Relaxed structures from a DFT study of the aqueous equilibrium [SiO(OH)3]⁻ + C7H6O3 ⇌ [Si(C7H4O3)(OH)3]⁻ + H2O; ligand, in any protonation state: salicylate

They can include metastable forms and fragments. Learned potentials proposed many of the starting structures.

A dissolved species (7 C, 7 H, 6 O and 1 Si atoms, charge -1, singlet), relaxed in B3LYP-D4 in a continuum of water:
21
pbc="F F F"
Si 1.191 -1.943 -0.094
O 0.316 -0.755 -0.938
C -0.34 0.354 -0.547
C -1.009 1.091 -1.54
C -1.714 2.243 -1.207
C -1.766 2.688 0.124
C -1.102 1.964 1.108
C -0.383 0.796 0.792
C 0.327 0.048 1.858
O 0.969 -1.027 1.506
O 0.321 0.429 3.038
H -0.964 0.735 -2.572
H -2.23 2.803 -1.991
H -2.32 3.592 0.384
H -1.127 2.292 2.148
O 0.355 -3.182 0.664
O 2.841 -1.692 0.078
O 1.395 -2.887 -1.523
H 0.28 -3.965 0.1
H 3.073 -1.14 0.839
H 1.887 -2.445 -2.227

A dissolved species (7 C, 9 H, 7 O and 1 Si atoms, charge -1, singlet), relaxed in B3LYP-D4 in a continuum of water:
24
pbc="F F F"
Si -1.538 -1.739 0.362
O -0.098 -0.577 0.619
C 0.43 0.396 -0.127
C 0.141 0.551 -1.498
C 0.732 1.576 -2.232
C 1.625 2.476 -1.63
C 1.92 2.332 -0.28
C 1.338 1.307 0.488
C 1.691 1.208 1.928
O 1.125 0.226 2.624
O 2.467 1.981 2.488
H -0.549 -0.14 -1.98
H 0.492 1.675 -3.294
H 2.083 3.277 -2.214
H 2.612 3.02 0.21
O -0.653 -2.581 -0.797
O -1.269 -2.134 1.976
O -2.455 -0.377 0.004
O -2.922 -2.776 0.149
H 0.526 -0.296 1.992
H 0.274 -2.314 -0.872
H -1.916 -2.776 2.3
H -3.36 -0.606 -0.249
H -2.699 -3.71 0.032

A dissolved species (7 C, 5 H, 5 O and 1 Si atoms, charge -1, singlet), relaxed in B3LYP-D4 in a continuum of water:
18
pbc="F F F"
Si -0.552 -2.587 -0.275
O 0.178 -1.506 0.785
C 0.326 -0.177 0.584
C 0.71 0.614 1.677
C 0.883 1.985 1.52
C 0.68 2.594 0.271
C 0.308 1.813 -0.815
C 0.126 0.422 -0.683
C -0.246 -0.369 -1.879
O -0.471 -1.675 -1.705
O -0.344 0.113 -3
H 0.864 0.129 2.643
H 1.178 2.59 2.381
H 0.814 3.671 0.153
H 0.151 2.266 -1.795
O -2.164 -2.541 0.083
O 0.127 -3.979 -0.344
H -2.568 -3.363 0.398

A dissolved species (7 C, 7 H, 6 O and 1 Si atoms, charge -1, singlet), relaxed in B3LYP-D4 in a continuum of water:
21
pbc="F F F"
Si -1.842 1.175 -0.47
O -0.437 1.01 0.481
C 0.553 0.098 0.455
C 1.449 0.083 1.537
C 2.49 -0.84 1.574
C 2.66 -1.766 0.533
C 1.779 -1.75 -0.542
C 0.72 -0.824 -0.6
C -0.189 -0.799 -1.771
O -1.147 0.082 -1.765
O -0.036 -1.565 -2.734
H 1.306 0.807 2.342
H 3.178 -0.84 2.424
H 3.478 -2.49 0.565
H 1.897 -2.457 -1.365
O -2.505 2.305 0.671
O -3.014 -0.008 -0.242
O -1.952 2.31 -1.701
H -2.379 2.059 1.597
H -3.688 0.263 0.397
H -2.32 3.147 -1.384

A dissolved species with 12 outer waters (7 C, 31 H, 18 O and 1 Si atoms, charge -1, singlet), relaxed in B3LYP-D4 in a continuum of water:
57
pbc="F F F"
Si 0.772 0.372 -0.343
O 2.26 0.355 0.478
C 3.295 -0.495 0.317
C 4.246 -0.562 1.349
C 5.325 -1.436 1.252
C 5.48 -2.261 0.127
C 4.548 -2.189 -0.902
C 3.452 -1.31 -0.828
C 2.501 -1.2 -1.956
O 1.536 -0.34 -1.834
O 2.625 -1.861 -3.001
H 4.112 0.078 2.223
H 6.053 -1.48 2.066
H 6.326 -2.948 0.058
H 4.654 -2.813 -1.791
O -0.02 1.189 0.956
O -0.077 -1.064 -0.198
O 0.358 1.629 -1.39
H 0.109 0.817 1.863
H -0.811 -1.096 0.457
H -0.159 2.327 -0.962
O -2.721 1.254 0.315
H -2.746 0.965 -0.631
H -1.762 1.273 0.557
O -0.407 3.797 1.666
H -0.194 2.889 1.336
H -1.314 3.963 1.322
O -1.675 -1.544 3.896
H -2.416 -1.291 4.466
H -2.037 -1.52 2.975
O -1.452 -2.144 -2.258
H -0.93 -2.047 -3.089
H -0.858 -1.794 -1.547
O 0.276 0.405 3.557
H -0.43 -0.254 3.752
H -0.053 1.263 3.911
O -2.858 0.293 -2.281
H -2.245 0.749 -2.894
H -2.48 -0.616 -2.247
O -3.026 3.957 0.651
H -3.066 4.388 -0.215
H -3.01 2.986 0.455
O -0.639 1.117 -3.853
H -0.187 1.355 -3.003
H -0.496 1.868 -4.448
O 0.181 -1.52 -4.433
H 1.053 -1.624 -3.989
H -0.04 -0.568 -4.319
O -2.414 -1.346 1.295
H -2.732 -0.457 1.02
H -2.845 -1.989 0.682
O -3.407 -3.119 -0.582
H -2.79 -2.867 -1.306
H -4.288 -2.882 -0.909
O -0.551 2.978 4.279
H -1.475 3.024 4.568
H -0.553 3.345 3.357
